Relaxed crystal structures

MnNi3Al4 (P4/mmm), relaxed in r2SCAN:
{"group": "P4/mmm", "cell": {"a": 2.836, "c": 12.178}, "sites": [["Mn", "1a", 0, 0, 0], ["Ni", "1b", 0, 0, 0.5], ["Ni", "2g", 0, 0, 0.2621], ["Al", "2h", 0.5, 0.5, 0.1419], ["Al", "2h", 0.5, 0.5, 0.381]]}

Zr5MnAl3 (P63/mcm), relaxed in r2SCAN:
{"group": "P6_3/mcm", "cell": {"a": 8.43, "c": 5.731}, "sites": [["Zr", "4d", "1/3", "2/3", 0], ["Zr", "6g", 0.2538, 0, 0.25], ["Al", "6g", 0.6118, 0, 0.25], ["Mn", "2b", 0, 0, 0]]}

MnNi3Al4 (Cmmm), relaxed in r2SCAN:
{"group": "Cmmm", "cell": {"a": 6.191, "b": 11.317, "c": 2.806}, "sites": [["Mn", "2a", 0, 0, 0], ["Ni", "2b", 0.5, 0, 0], ["Ni", "4i", 0, 0.2381, 0], ["Al", "8q", 0.269, 0.1283, 0.5]]}

MnCo2Ni2Al5 (R-3m), relaxed in r2SCAN:
{"group": "R-3m", "cell": {"a": 4.08, "c": 25.161}, "sites": [["Mn", "3a", 0, 0, 0], ["Co", "6c", 0, 0, 0.3984], ["Ni", "6c", 0, 0, 0.1993], ["Al", "6c", 0, 0, 0.1022], ["Al", "6c", 0, 0, 0.2961], ["Al", "3b", 0, 0, 0.5]]}

MnCo4Al5 (R-3m), relaxed in r2SCAN:
{"group": "R-3m", "cell": {"a": 4.065, "c": 24.983}, "sites": [["Mn", "3a", 0, 0, 0], ["Co", "6c", 0, 0, 0.3966], ["Co", "6c", 0, 0, 0.2002], ["Al", "6c", 0, 0, 0.1034], ["Al", "6c", 0, 0, 0.2954], ["Al", "3b", 0, 0, 0.5]]}

MnCo3NiAl5 (R3m), relaxed in r2SCAN:
{"group": "R3m", "cell": {"a": 4.079, "c": 25.149}, "sites": [["Mn", "3a", 0, 0, 0], ["Ni", "3a", 0, 0, 0.4003], ["Co", "3a", 0, 0, 0.6048], ["Co", "3a", 0, 0, 0.2003], ["Co", "3a", 0, 0, 0.8014], ["Al", "3a", 0, 0, 0.1051], ["Al", "3a", 0, 0, 0.8976], ["Al", "3a", 0, 0, 0.2957], ["Al", "3a", 0, 0, 0.7053], ["Al", "3a", 0, 0, 0.5026]]}

MnCo4Al5 (P4/mmm), relaxed in r2SCAN:
{"group": "P4/mmm", "cell": {"a": 2.855, "c": 14.416}, "sites": [["Mn", "1a", 0, 0, 0], ["Co", "2g", 0, 0, 0.2081], ["Co", "2g", 0, 0, 0.403], ["Al", "1d", 0.5, 0.5, 0.5], ["Al", "2h", 0.5, 0.5, 0.1136], ["Al", "2h", 0.5, 0.5, 0.306]]}

MnCo4Al5 (P4/m), relaxed in r2SCAN:
{"group": "P4/m", "cell": {"a": 6.404, "c": 2.901}, "sites": [["Mn", "1a", 0, 0, 0], ["Co", "4j", 0.389, 0.2011, 0], ["Al", "4k", 0.1049, 0.3181, 0.5], ["Al", "1d", 0.5, 0.5, 0.5]]}
